Relaxed surfaces of Pt2Ga (Pnma)

Miller indices refer to the conventional cell with roughly a = 5.5 Å, b = 4.0 Å, c = 7.9 Å. A slab's termination, or an adsorbate's site, needn't be the most stable one. Unless it was free, the lattice is the bulk crystal's, which may come from another functional.

A (210) slab (16 Ga and 32 Pt atoms), relaxed in RPBE:
48
Lattice="8.0823 0 0 0 9.9889 0 0 0 21.9158" pbc="T T F"
Ga 4.821 2.795 7.125
Ga 7.302 7.789 7.125
Pt 5.662 0.391 7.252
Pt 6.461 5.386 7.252
Pt 7.459 2.626 7.466
Pt 4.665 7.621 7.466
Ga 0.94 4.796 7.602
Ga 3.101 9.791 7.602
Pt 3.551 4.974 7.662
Pt 0.49 9.969 7.662
Pt 2.267 2.346 7.787
Pt 1.774 7.341 7.787
Pt 5.768 3.772 9.436
Pt 6.356 8.766 9.436
Ga 7.255 1.227 9.57
Ga 4.868 6.221 9.57
Pt 4.572 1.133 9.705
Pt 7.551 6.127 9.705
Ga 3.221 3.39 9.983
Pt 0.598 3.514 10.008
Ga 0.82 8.385 9.983
Pt 3.443 8.509 10.008
Pt 1.715 0.859 10.177
Pt 2.327 5.854 10.177
Pt 6.368 2.28 11.739
Pt 5.756 7.275 11.739
Pt 4.639 4.62 11.908
Ga 7.262 4.744 11.933
Pt 7.484 9.615 11.908
Ga 4.861 9.739 11.933
Pt 3.51 2.007 12.211
Pt 0.531 7.002 12.211
Ga 0.827 1.913 12.346
Ga 3.214 6.908 12.346
Pt 1.727 4.363 12.48
Pt 2.314 9.357 12.48
Pt 5.815 0.794 14.128
Pt 6.309 5.788 14.128
Pt 7.593 3.16 14.253
Ga 4.981 3.338 14.314
Pt 4.531 8.155 14.253
Ga 7.142 8.332 14.314
Pt 0.623 0.514 14.45
Pt 3.418 5.508 14.45
Pt 2.42 2.749 14.664
Pt 1.621 7.743 14.664
Ga 3.261 0.345 14.791
Ga 0.78 5.339 14.791

A (210) slab with H added as an adsorbate (16 Ga, 1 H and 32 Pt atoms), relaxed in RPBE with the first 24 atoms held:
49
Lattice="8.0823 0 0 0 9.9889 0 0 0 21.9158" pbc="T T F"
Ga 4.821 2.795 5.875
Ga 7.302 7.789 5.875
Pt 5.662 0.391 6.002
Pt 6.461 5.386 6.002
Pt 7.459 2.626 6.216
Pt 4.665 7.621 6.216
Ga 0.94 4.796 6.352
Pt 3.551 4.974 6.412
Ga 3.101 9.791 6.352
Pt 0.49 9.969 6.412
Pt 2.267 2.346 6.537
Pt 1.774 7.341 6.537
Pt 5.768 3.772 8.186
Pt 6.356 8.766 8.186
Ga 7.255 1.227 8.32
Ga 4.868 6.221 8.32
Pt 4.572 1.133 8.455
Pt 7.551 6.127 8.455
Ga 3.221 3.39 8.733
Ga 0.82 8.385 8.733
Pt 0.598 3.514 8.758
Pt 3.443 8.509 8.758
Pt 1.715 0.859 8.927
Pt 2.327 5.854 8.927
Pt 6.353 2.283 10.498
Pt 5.738 7.294 10.513
Pt 4.622 4.634 10.649
Pt 7.495 9.615 10.65
Ga 7.264 4.738 10.671
Ga 4.864 9.747 10.663
Pt 3.499 2.012 10.956
Pt 0.53 6.999 10.951
Ga 0.818 1.918 11.083
Ga 3.225 6.901 11.139
Pt 1.741 4.37 11.232
Pt 2.339 9.346 11.234
Pt 5.805 0.73 12.864
Pt 6.325 5.721 12.851
Pt 7.596 3.103 13.016
Ga 4.986 3.321 13.038
Ga 7.131 8.334 13.06
Pt 0.647 0.521 13.189
Pt 4.543 8.13 13.157
Pt 3.385 5.514 13.279
Pt 2.434 2.769 13.415
Pt 1.55 7.746 13.413
Ga 0.755 5.306 13.526
Ga 3.263 0.347 13.55
H 4.037 6.796 14.274

A (210) slab with H added as an adsorbate (16 Ga, 1 H and 32 Pt atoms), relaxed in RPBE with the first 24 atoms held:
49
Lattice="8.0823 0 0 0 9.9889 0 0 0 21.9158" pbc="T T F"
Ga 4.821 2.795 5.875
Ga 7.302 7.789 5.875
Pt 5.662 0.391 6.002
Pt 6.461 5.386 6.002
Pt 7.459 2.626 6.216
Pt 4.665 7.621 6.216
Ga 0.94 4.796 6.352
Pt 3.551 4.974 6.412
Ga 3.101 9.791 6.352
Pt 0.49 9.969 6.412
Pt 2.267 2.346 6.537
Pt 1.774 7.341 6.537
Pt 5.768 3.772 8.186
Pt 6.356 8.766 8.186
Ga 7.255 1.227 8.32
Ga 4.868 6.221 8.32
Pt 4.572 1.133 8.455
Pt 7.551 6.127 8.455
Ga 3.221 3.39 8.733
Ga 0.82 8.385 8.733
Pt 0.598 3.514 8.758
Pt 3.443 8.509 8.758
Pt 1.715 0.859 8.927
Pt 2.327 5.854 8.927
Pt 6.373 2.292 10.499
Pt 5.778 7.267 10.484
Pt 4.633 4.614 10.661
Ga 7.27 4.763 10.677
Pt 7.496 9.626 10.652
Ga 4.872 9.734 10.691
Pt 3.507 1.99 10.944
Pt 0.564 7.035 10.976
Ga 0.833 1.914 11.098
Ga 3.222 6.915 11.103
Pt 1.726 4.376 11.24
Pt 2.316 9.339 11.239
Pt 5.836 0.806 12.884
Pt 6.325 5.786 12.87
Pt 7.63 3.182 13.007
Ga 5.014 3.337 13.047
Pt 4.605 8.159 12.993
Ga 7.205 8.326 13.065
Pt 0.634 0.533 13.21
Pt 3.443 5.513 13.194
Pt 2.458 2.742 13.397
Ga 3.279 0.323 13.548
Ga 0.781 5.42 13.515
Pt 1.671 7.809 13.551
H 1.694 7.697 15.132

A (210) slab with CH3 added as an adsorbate (1 C, 16 Ga, 3 H and 32 Pt atoms), relaxed in RPBE with the first 24 atoms held:
52
Lattice="8.0823 0 0 0 9.9889 0 0 0 21.9158" pbc="T T F"
Ga 4.821 2.795 5.875
Ga 7.302 7.789 5.875
Pt 5.662 0.391 6.002
Pt 6.461 5.386 6.002
Pt 7.459 2.626 6.216
Pt 4.665 7.621 6.216
Ga 0.94 4.796 6.352
Pt 3.551 4.974 6.412
Ga 3.101 9.791 6.352
Pt 0.49 9.969 6.412
Pt 2.267 2.346 6.537
Pt 1.774 7.341 6.537
Pt 5.768 3.772 8.186
Pt 6.356 8.766 8.186
Ga 7.255 1.227 8.32
Ga 4.868 6.221 8.32
Pt 4.572 1.133 8.455
Pt 7.551 6.127 8.455
Ga 3.221 3.39 8.733
Ga 0.82 8.385 8.733
Pt 0.598 3.514 8.758
Pt 3.443 8.509 8.758
Pt 1.715 0.859 8.927
Pt 2.327 5.854 8.927
Pt 6.372 2.295 10.495
Pt 5.783 7.27 10.482
Pt 7.509 9.629 10.645
Pt 4.632 4.619 10.656
Ga 7.27 4.767 10.672
Ga 4.876 9.736 10.685
Pt 3.508 1.991 10.947
Pt 0.568 7.037 11.001
Ga 0.834 1.914 11.096
Ga 3.22 6.918 11.102
Pt 1.729 4.375 11.229
Pt 2.323 9.333 11.256
Pt 5.857 0.803 12.878
Pt 6.319 5.782 12.866
Pt 7.627 3.175 13.006
Ga 5.014 3.34 13.044
Pt 4.596 8.166 12.982
Ga 7.201 8.33 13.04
Pt 0.649 0.539 13.212
Pt 3.437 5.517 13.188
Pt 2.456 2.762 13.398
Ga 3.312 0.364 13.514
Ga 0.777 5.418 13.477
Pt 1.642 7.817 13.638
C 1.673 7.795 15.747
H 0.871 7.162 16.15
H 2.645 7.421 16.094
H 1.522 8.827 16.09
